Relaxed surfaces of SrRhSb (Pnma)

Miller indices refer to the conventional cell with roughly a = 7.5 Å, b = 4.6 Å, c = 8.1 Å. A slab's termination, or an adsorbate's site, needn't be the most stable one. Unless it was free, the lattice is the bulk crystal's, which may come from another functional.

A (101) slab (8 Rh, 8 Sb and 8 Sr atoms), relaxed in r2SCAN:
24
Lattice="4.7324 0 0 0 10.9792 0 0 0 24.4546" pbc="T T F"
Sr 3.549 1.701 7.694
Sr 1.183 6.932 7.663
Sb 1.183 10.273 7.866
Rh 3.549 4.968 8.698
Sb 1.183 3.768 8.897
Rh 3.549 9.829 9.062
Rh 1.183 1.092 9.813
Sb 3.549 7.156 10.034
Rh 1.183 5.863 10.622
Sb 3.549 0.49 11.098
Sr 1.183 9.173 11.141
Sr 3.549 3.795 11.3
Sr 1.183 1.672 13.155
Sr 3.549 7.273 13.314
Sb 1.183 4.977 13.357
Rh 3.549 10.583 13.833
Sb 1.183 9.29 14.421
Rh 3.549 4.375 14.641
Rh 1.183 6.617 15.393
Sb 3.549 1.699 15.558
Rh 1.183 0.499 15.757
Sb 3.549 6.173 16.589
Sr 1.183 3.766 16.761
Sr 3.549 9.514 16.792

A (101) slab with Sr2 beyond the crystal's formula (16 Rh, 16 Sb and 18 Sr atoms), relaxed in r2SCAN:
50
Lattice="4.7324 0 0 0 21.9585 0 0 0 28.3037" pbc="T T F"
Sr 3.549 3.962 7.514
Sr 1.183 1.25 9.455
Sb 1.183 4.823 9.629
Sr 3.549 18.121 9.621
Sr 3.549 7.34 9.693
Sr 1.183 12.444 9.699
Sb 1.183 15.735 9.869
Rh 3.549 21.341 10.606
Rh 3.549 10.52 10.742
Rh 3.549 4.311 10.844
Sb 1.183 9.32 10.924
Sb 1.183 20.156 10.852
Rh 3.549 15.314 11.069
Rh 1.183 6.638 11.705
Sb 3.549 1.653 11.814
Rh 1.183 17.542 11.796
Sb 3.549 12.681 12.107
Rh 1.183 0.378 12.487
Rh 1.183 11.367 12.682
Sr 1.183 3.683 12.892
Sb 3.549 5.964 12.937
Sb 3.549 16.959 13.084
Sr 1.183 14.674 13.197
Sr 3.549 20.263 13.216
Sr 3.549 9.302 13.325
Sr 1.183 7.19 14.979
Sr 3.549 1.818 15.107
Sr 1.183 18.187 15.088
Sb 1.183 21.491 15.22
Sb 1.183 10.527 15.367
Sr 3.549 12.808 15.412
Rh 3.549 5.125 15.622
Rh 3.549 16.114 15.817
Sb 1.183 3.81 16.197
Sb 1.183 14.839 16.49
Rh 3.549 20.908 16.508
Rh 3.549 9.854 16.599
Rh 1.183 1.178 17.235
Sb 3.549 7.171 17.38
Rh 1.183 12.181 17.459
Sb 3.549 18.294 17.452
Rh 1.183 5.971 17.561
Rh 1.183 17.109 17.698
Sb 3.549 0.756 18.435
Sr 3.549 4.047 18.605
Sr 1.183 9.151 18.611
Sb 3.549 11.669 18.675
Sr 1.183 20.329 18.683
Sr 3.549 15.242 18.849
Sr 1.183 12.53 20.79
